Relaxed structures from a DFT study of the gas-phase reaction Al(CH3CH(CH3)O)(CH3)2 + Si(NH2)(OSiH3)3 → Al(NHSi(OSiH3)3)(CH3CH(CH3)O)(CH3) + CH4; second reactant: a molecular model of an amino group on oxide, surface modeled: silicon oxynitride

They can include metastable forms and fragments. Learned potentials proposed many of the starting structures.

A free molecule (1 Al, 4 C, 20 H, 1 N, 4 O and 4 Si atoms, singlet), relaxed in ωB97X-D3(BJ):
34
pbc="F F F"
Al -0.116 0.592 1.355
C 0.374 0.996 3.189
H -0.462 1.464 3.737
H 0.664 0.091 3.748
H 1.219 1.705 3.232
C -2.101 2.094 -1.098
H -2.59 1.272 -0.553
H -2.487 2.1 -2.13
H -2.376 3.046 -0.615
C -0.585 1.919 -1.074
H -0.35 0.949 -1.563
C 0.131 3.017 -1.854
H 1.221 2.864 -1.821
H -0.189 3.032 -2.908
H -0.089 3.999 -1.404
O -0.107 1.911 0.254
N -1.155 -0.884 0.923
H -2.103 -1.148 1.114
Si 0.043 -1.8 0.22
O 1.237 -0.621 0.515
Si 2.552 -0.091 -0.372
H 2.109 0.349 -1.712
H 3.495 -1.227 -0.495
H 3.155 1.022 0.391
O 0.04 -2.091 -1.373
Si -0.81 -1.681 -2.721
H -2.098 -1.048 -2.343
H -1.066 -2.917 -3.499
H -0.006 -0.739 -3.537
O 0.486 -3.188 0.929
Si 0.487 -3.64 2.516
H -0.906 -3.827 2.993
H 1.228 -4.919 2.618
H 1.156 -2.601 3.34

The reactants' complex (1 Al, 5 C, 24 H, 1 N, 4 O and 4 Si atoms, singlet), relaxed in ωB97X-D3(BJ):
39
pbc="F F F"
Al -0.037 0.909 1.254
C 1.77 1.027 2.025
H 1.761 0.804 3.108
H 2.198 2.039 1.924
H 2.485 0.33 1.556
C -1.49 1.889 2.151
H -1.374 2.983 2.05
H -2.487 1.64 1.745
H -1.517 1.683 3.237
C 0.882 2.943 -0.894
H 0.584 3.37 0.08
H 0.957 3.777 -1.61
H 1.876 2.489 -0.78
C -0.144 1.909 -1.364
H 0.162 1.55 -2.365
C -1.529 2.545 -1.486
H -1.871 2.914 -0.506
H -2.268 1.822 -1.856
H -1.503 3.396 -2.186
O -0.166 0.779 -0.503
N -0.505 -1.041 1.617
H -0.04 -1.283 2.489
H -1.507 -1.088 1.793
Si -0.036 -2.148 0.313
O 0.079 -3.616 0.989
Si 1.021 -4.937 0.687
H 1.285 -5.051 -0.769
H 2.305 -4.812 1.419
H 0.288 -6.134 1.164
O -1.207 -2.136 -0.784
Si -2.272 -1.141 -1.556
H -1.631 -0.4 -2.662
H -2.918 -0.238 -0.574
H -3.311 -2.039 -2.125
O 1.412 -1.741 -0.25
Si 2.022 -0.9 -1.54
H 1.001 -0.713 -2.594
H 3.106 -1.759 -2.086
H 2.619 0.378 -1.109
